Relaxed surfaces of BaTe3Ac2YSb (P4/mmm)

Miller indices refer to the conventional cell with roughly a = 4.7 Å, c = 13.3 Å. A slab's termination, or an adsorbate's site, needn't be the most stable one. Unless it was free, the lattice is the bulk crystal's, which may come from another functional.

A (001) slab with BaTe beyond the crystal's formula (Ac2Ba2SbTe4Y), relaxed in r2SCAN+rVV10:
10
Lattice="4.6965 0 0 0 4.6965 0 0 0 29.0718" pbc="T T F"
Te 2.348 2.348 7.861
Ba 0 0 7.959
Ac 2.348 2.348 11.318
Te 0 0 11.376
Y 0 0 14.536
Sb 2.348 2.348 14.536
Te 0 0 17.696
Ac 2.348 2.348 17.754
Ba 0 0 21.113
Te 2.348 2.348 21.211

A (001) slab with Ac2BaTe3 beyond the crystal's formula (Ac4Ba2SbTe6Y), relaxed in r2SCAN+rVV10:
14
Lattice="4.6965 0 0 0 4.6965 0 0 0 36.0409" pbc="T T F"
Te 0 0 7.779
Ac 2.348 2.348 8.206
Ba 0 0 11.368
Te 2.348 2.348 11.424
Ac 2.348 2.348 14.772
Te 0 0 14.881
Y 0 0 18.02
Sb 2.348 2.348 18.02
Te 0 0 21.16
Ac 2.348 2.348 21.269
Te 2.348 2.348 24.616
Ba 0 0 24.673
Ac 2.348 2.348 27.835
Te 0 0 28.261
